Relaxed structures: amorphous Fe74Si16B10

A learned potential made each cell by melting and quenching, and DFT then relaxed it at 0 K.

A cell of the glass, with its volume free (10 B, 74 Fe and 16 Si atoms), relaxed in r2SCAN:
100
Lattice="10.387 0 0 0 10.387 0 0 0 10.387" pbc="T T T"
B 4.902 6.632 0.155
Fe 6.585 3.12 0.299
Si 1.09 6.351 0.53
Fe 9.067 2.359 0.561
Fe 7.539 0.133 0.848
Fe 2.294 4.355 0.899
Si 10 9.466 0.937
Fe 3.183 0.421 1.073
B 7.876 6.875 1.228
Fe 6.41 8.347 1.25
Fe 4.119 8.452 1.201
Si 3.878 2.6 1.284
Fe 1.762 8.512 1.288
Fe 1.285 2.228 1.632
Fe 3.394 6.216 1.604
Fe 7.987 4.673 1.73
Fe 5.851 6.023 1.837
Fe 0.168 4.666 1.918
B 8.275 8.776 1.926
B 1.257 0.064 2.047
Fe 9.84 7.224 2.008
Fe 5.32 0.189 2.283
Si 7.356 1.937 2.401
Fe 5.509 3.662 2.58
Fe 9.405 0.396 2.73
Fe 9.491 2.861 2.98
B 2.947 7.67 2.954
Fe 2.605 3.86 3.237
Fe 7.734 7.193 3.238
Fe 3.079 9.689 3.183
Fe 5.243 7.952 3.547
B 9.077 8.839 3.483
Fe 3.627 1.612 3.576
Fe 1.368 6.238 3.586
Fe 0.848 8.861 3.584
Fe 7.187 9.813 3.559
Fe 0.948 1.294 3.823
Fe 4.013 5.82 3.779
Fe 9.162 5.202 3.874
Si 6.34 5.509 4.015
Fe 5.976 1.553 4.284
Fe 7.402 3.492 4.296
Fe 0.61 3.681 4.599
Fe 8.539 1.439 4.767
Si 9.621 7.327 4.75
Fe 4.694 3.645 4.91
Fe 4.708 9.839 4.933
Fe 3.124 7.768 5.015
Fe 2.089 0.018 5.328
Fe 9.639 9.72 5.428
Si 2.468 2.499 5.507
Si 2.562 5.038 5.473
Fe 7.295 8.074 5.492
Fe 7.854 5.706 5.808
Si 6.753 0.051 5.954
Fe 0.147 5.612 6.001
Fe 5.178 5.806 6.04
Si 9.037 3.545 6.133
Fe 4.471 1.491 6.195
Fe 0.34 1.683 6.199
Fe 1.016 7.997 6.209
Fe 6.688 2.529 6.575
Fe 5.196 8.118 6.677
Si 3.039 9.238 6.949
Fe 8.716 0.848 7.185
Fe 2.757 6.551 7.207
Fe 9.246 7.508 7.248
Fe 3.907 3.736 7.304
Fe 1.113 3.809 7.325
Fe 0.691 10.035 7.637
Fe 2.538 1.243 7.672
Si 6.991 6.817 7.75
Fe 7.291 9.289 7.892
Fe 4.987 10.338 7.943
Fe 8.851 5.154 8.003
B 9.279 9.271 8.134
B 3.932 7.947 8.236
Fe 6.538 4.208 8.324
Fe 4.806 5.995 8.412
Fe 0.688 6.194 8.406
Fe 8.617 2.829 8.515
Si 0.345 1.887 8.605
Fe 4.882 2.267 8.908
Si 2.569 4.826 8.939
Si 6.995 1.167 8.992
Fe 5.594 8.158 9.339
Fe 2.838 9.27 9.332
Fe 0.416 8.298 9.435
Fe 9.199 0.302 9.497
B 3.494 0.799 9.468
Fe 2.454 2.605 9.64
Fe 0.205 4.048 9.804
Fe 3 6.956 9.767
B 8.275 4.271 9.924
Fe 8.259 8.297 9.938
Fe 6.862 5.948 10.02
Fe 1.196 0.468 10.23
Fe 9.292 6.124 10.216
Fe 4.558 4.465 10.278
Si 5.26 10.25 10.322

A cell of the glass, with its volume free (10 B, 74 Fe and 16 Si atoms), relaxed in r2SCAN:
100
Lattice="10.3986 0 0 0 10.3986 0 0 0 10.3986" pbc="T T T"
Fe 7.117 3.299 0.013
Fe 9.753 6.845 0.089
Fe 1.645 6.89 0.088
Fe 4.445 0.044 0.186
Si 3.844 6.236 0.336
Fe 3.504 2.246 0.947
Fe 8.751 9.128 0.881
Si 2.17 0.231 1.213
Fe 9.219 2.932 1.316
Fe 2.583 4.658 1.358
Fe 7.91 5.583 1.437
Fe 3.495 8.514 1.438
Fe 5.781 1.742 1.506
Si 7.824 0.72 1.603
Fe 5.383 4.309 1.558
Fe 0.649 8.546 1.576
Fe 5.737 6.899 1.739
Fe 6.146 9.348 1.692
Fe 1.309 2.772 1.757
Fe 10.265 0.594 1.863
B 9.234 7.392 2.137
B 7.532 7.731 2.111
Fe 0.037 5.609 2.302
B 4.078 5.765 2.523
Fe 2.139 6.776 2.676
Fe 4.167 0.29 2.791
Fe 3.854 3.346 3.215
Fe 8.576 9.252 3.153
Fe 8.271 4.044 3.295
Fe 2.216 9.314 3.328
Fe 8.384 1.531 3.637
Si 6.177 2.866 3.636
Fe 4.246 7.785 3.586
Si 10.376 2.563 3.69
Fe 1.522 4.256 3.672
Fe 5.842 5.379 3.652
Fe 6.349 0.345 3.847
Fe 2.181 1.46 3.854
Fe 8.263 6.482 3.932
Fe 0.042 7.799 3.889
Fe 6.503 8.344 4.109
Fe 0.211 0.013 4.208
Fe 3.291 5.612 4.413
B 1.136 6.091 4.484
B 8.805 2.961 5.065
Fe 4.562 1.835 5.19
Fe 10.07 4.633 5.228
Fe 4.079 9.799 5.224
Si 8.461 10.18 5.239
Fe 2.167 7.802 5.34
B 1.967 9.942 5.259
Si 2.568 3.312 5.461
Fe 7.187 4.106 5.545
Fe 4.794 4.299 5.648
Si 6.433 6.389 5.645
Fe 7.178 1.659 5.836
Fe 9.974 1.558 5.994
Fe 8.197 8.041 6.041
Fe 10.352 6.838 6.065
Fe 4.397 7.409 6.096
Fe 2.269 1.227 6.399
Fe 0.227 9.29 6.449
Fe 2.115 5.468 6.511
Fe 6.427 9.716 6.48
B 5.71 2.73 6.797
Fe 8.288 5.733 6.878
Fe 8.966 3.426 7.078
Fe 2.535 9.505 7.282
Fe 4.806 0.894 7.362
Fe 3.728 3.152 7.581
Fe 8.71 10.334 7.565
Si 4.389 5.442 7.678
Fe 1.136 3.139 7.905
Si 0.557 0.793 8.017
Fe 6.341 4.253 7.983
Si 0.038 5.314 7.965
Fe 6.322 7.032 7.966
Si 1.235 7.583 7.998
B 7.513 8.672 8.039
Si 4.752 9.083 8.016
Fe 7.329 1.965 8.171
Fe 9.243 7.533 8.225
Fe 3.441 7.283 8.419
Fe 2.865 1.242 8.977
Fe 2.346 5.136 8.982
Si 9.32 2.944 9.271
Fe 8.357 5.195 9.282
B 8.563 9.19 9.301
Si 5.302 1.945 9.455
Fe 0.243 9.349 9.474
Fe 6.634 10.105 9.486
Fe 2.607 9.082 9.692
Fe 4.333 3.977 9.804
Fe 8.949 0.778 9.943
B 2.226 3.299 9.986
Si 6.154 5.582 10.023
Fe 0.794 1.78 10.135
Fe 5.108 8.053 10.064
Fe 7.413 7.588 10.162
Fe 0.371 4.496 10.394

A cell of the glass, with its volume free (10 B, 74 Fe and 16 Si atoms), relaxed in r2SCAN:
100
Lattice="10.3937 0 0 0 10.3937 0 0 0 10.3937" pbc="T T T"
Fe 9.63 7.652 0.304
Fe 7.173 8.038 0.448
Fe 6.119 10.273 0.539
Fe 1.336 1.764 0.606
Fe 9.35 2.439 0.653
Fe 7.362 4.013 0.749
Fe 5.25 2.134 0.766
Fe 1.419 6.418 0.863
Si 1.461 9.072 0.864
B 8.037 6.12 0.953
Si 5.087 4.402 1.162
B 3.25 1.624 1.288
B 0.037 0.393 1.417
Fe 3.68 6.167 1.405
Fe 8.517 10.039 1.432
Fe 2.937 3.739 1.541
Fe 4.695 8.644 1.592
B 4.415 0.428 1.692
Fe 0.51 3.901 1.896
Fe 7.311 1.707 2.2
Fe 6.317 6.225 2.22
B 6.82 8.936 2.276
Fe 8.713 4.644 2.514
Fe 8.42 7.562 2.545
Fe 2.659 10.305 2.686
Fe 2.119 7.869 2.813
Fe 0.009 9.089 2.816
Si 1.769 2.115 2.922
Fe 4.368 2.184 3.011
Si 2.088 5.345 3.036
Fe 6.292 3.682 3.132
Fe 0.011 6.302 3.092
Fe 9.603 1.461 3.155
Fe 5.617 10.336 3.227
Si 4.344 7.124 3.308
Fe 4.32 4.813 3.613
Fe 8.049 9.92 3.888
Fe 0.047 3.538 4.244
Fe 7.42 5.72 4.25
Fe 6.596 8.051 4.319
B 0.707 7.752 4.449
Si 8.129 3.295 4.498
B 9.386 5.224 4.55
Fe 2.346 3.582 4.714
Fe 6.461 1.704 4.795
Fe 4.159 8.786 4.8
Fe 3.771 0.789 4.922
Fe 1.159 1.172 4.936
Fe 2.515 6.729 4.939
Fe 1.95 9.306 4.997
Fe 9.166 7.225 5.128
Si 10.031 9.664 5.086
Si 4.544 3.012 5.209
Fe 5.103 6.446 5.346
Si 6.046 10.035 5.534
Fe 9.018 1.439 5.728
Fe 6.229 4.378 5.767
Fe 0.713 5.476 5.994
Fe 3.527 5.017 6.284
Si 0.507 2.961 6.445
Fe 8.817 4.493 6.422
Fe 8.247 8.986 6.538
B 5.089 1.363 6.639
Fe 7.308 6.476 6.583
Fe 0.745 7.958 6.602
Fe 2.809 2.046 6.781
Fe 5.586 8.235 6.815
Fe 0.525 0.24 7.108
Fe 6.974 2.439 7.198
Fe 3.226 7.366 7.231
Fe 3.821 9.999 7.162
Fe 4.684 3.42 7.562
B 6.948 4.515 7.67
Fe 6.632 0.05 7.752
Fe 2.073 4.113 7.802
Fe 9.407 6.443 7.808
Fe 5.334 5.984 7.914
Si 8.891 1.17 8.114
B 0.031 4.585 8.086
Si 9.921 8.625 8.444
Si 7.184 7.882 8.466
Si 2.196 0.836 8.699
Fe 8.637 3.578 8.739
Fe 1.884 8.912 8.733
Fe 4.911 1.263 8.759
Fe 0.472 2.47 8.753
Fe 1.247 6.395 8.753
Fe 5.091 8.877 9.15
Fe 7.597 5.747 9.262
Fe 5.926 3.768 9.362
Fe 3.53 5.165 9.43
Fe 8.139 9.767 9.441
Fe 3.272 2.708 9.668
Fe 0.059 0.075 9.794
Fe 7.317 1.671 9.843
Si 3.326 7.532 9.955
Si 1.425 4.213 10.112
Fe 5.585 6.399 10.295
Fe 9.657 5.174 10.37
Fe 3.417 10.232 10.377

A cell of the glass, with its volume free (10 B, 74 Fe and 16 Si atoms), relaxed in r2SCAN:
100
Lattice="10.3981 0 0 0 10.3981 0 0 0 10.3981" pbc="T T T"
Fe 4.992 0.841 0.044
B 8.377 3.961 0.128
B 8.854 8.385 0.193
Fe 1.663 8.682 0.267
B 5.716 9.148 0.258
Fe 10.161 10.076 0.262
Fe 7.57 10.165 0.301
Fe 0.044 3.985 0.607
Fe 9.057 6.106 0.644
Si 0.946 1.783 0.708
Fe 6.67 5.127 0.669
Fe 9.04 1.946 0.895
Si 3.104 7.112 0.908
Fe 3.928 4.987 1.052
Fe 5.326 7.361 1.296
Fe 3.761 9.511 1.412
Fe 4.976 2.941 1.596
Fe 2.964 1.497 1.834
Si 6.797 1.525 1.829
Fe 7.62 8.028 1.751
Fe 1.101 6.18 1.979
Fe 10.097 8.229 1.987
Fe 2.005 3.839 2.114
Fe 8.019 3.702 2.213
Fe 6.069 9.66 2.287
Fe 0.917 0.092 2.456
Fe 8.678 0.183 2.702
Si 8.071 6.046 2.736
Fe 0.085 2.557 2.797
Si 5.749 4.816 2.856
Fe 2.134 8.352 2.852
Fe 3.75 6.289 3.186
B 2.883 10.281 3.313
Fe 4.721 1.022 3.358
Fe 9.982 4.924 3.535
Fe 6.106 7.093 3.583
Fe 3.849 3.572 3.703
B 6.723 0.604 3.775
Fe 4.373 8.821 3.893
Fe 6.374 2.718 4.071
Si 1.974 5.136 4.084
Si 0.529 7.236 4.149
Fe 2.308 1.773 4.169
Si 7.271 8.999 4.268
Fe 9.647 9.171 4.46
Fe 0.06 1.073 4.613
Si 8.874 2.987 4.56
Fe 7.489 4.86 4.615
Fe 8.742 6.896 5.02
B 4.627 7.049 5.049
Fe 1.611 9.526 5.029
Fe 8.181 0.789 5.206
Fe 0.842 3.432 5.195
Fe 5.196 5.013 5.227
Fe 2.623 7.093 5.339
Si 3.656 0.249 5.382
Fe 5.977 0.553 5.864
Fe 4.451 2.465 5.878
Fe 6.51 7.018 5.936
Si 0.693 5.668 6.195
Fe 2.898 4.437 6.256
Fe 4.992 8.815 6.328
Fe 7.16 3.021 6.457
Fe 1.8 1.361 6.638
Fe 9.129 4.521 6.585
Fe 0.167 7.981 6.617
Fe 7.757 9.001 6.623
Fe 9.75 2.228 6.661
B 7.145 5.205 6.657
Si 10.02 10.29 6.664
Si 2.788 8.598 7.064
Fe 4.236 6.622 7.172
Fe 5.28 4.317 7.49
Fe 8.506 6.874 7.635
Fe 7.925 0.949 7.7
Fe 3.827 0.222 7.773
Fe 1.104 3.775 7.922
B 6.371 6.234 7.871
B 6.001 7.885 7.867
Si 5.619 1.819 8.006
Fe 1.848 6.695 8.043
Fe 3.323 2.55 8.12
Fe 1.202 9.466 8.374
Fe 6.165 9.861 8.593
Si 3.249 4.861 8.671
Fe 9 9.372 8.674
Fe 0.347 1.301 8.757
Fe 9.086 3.018 8.799
Fe 7.397 4.733 8.79
Si 9.882 5.28 8.848
Fe 4.118 8.574 9.283
B 8.807 0.971 9.527
Fe 5.066 6.16 9.492
Fe 10.315 7.532 9.456
Fe 5.073 3.583 9.716
Fe 7.093 7.617 9.669
Fe 2.566 0.562 9.825
Fe 7.049 2.207 9.843
Fe 1.535 5.587 10.145
Fe 2.623 3.143 10.272
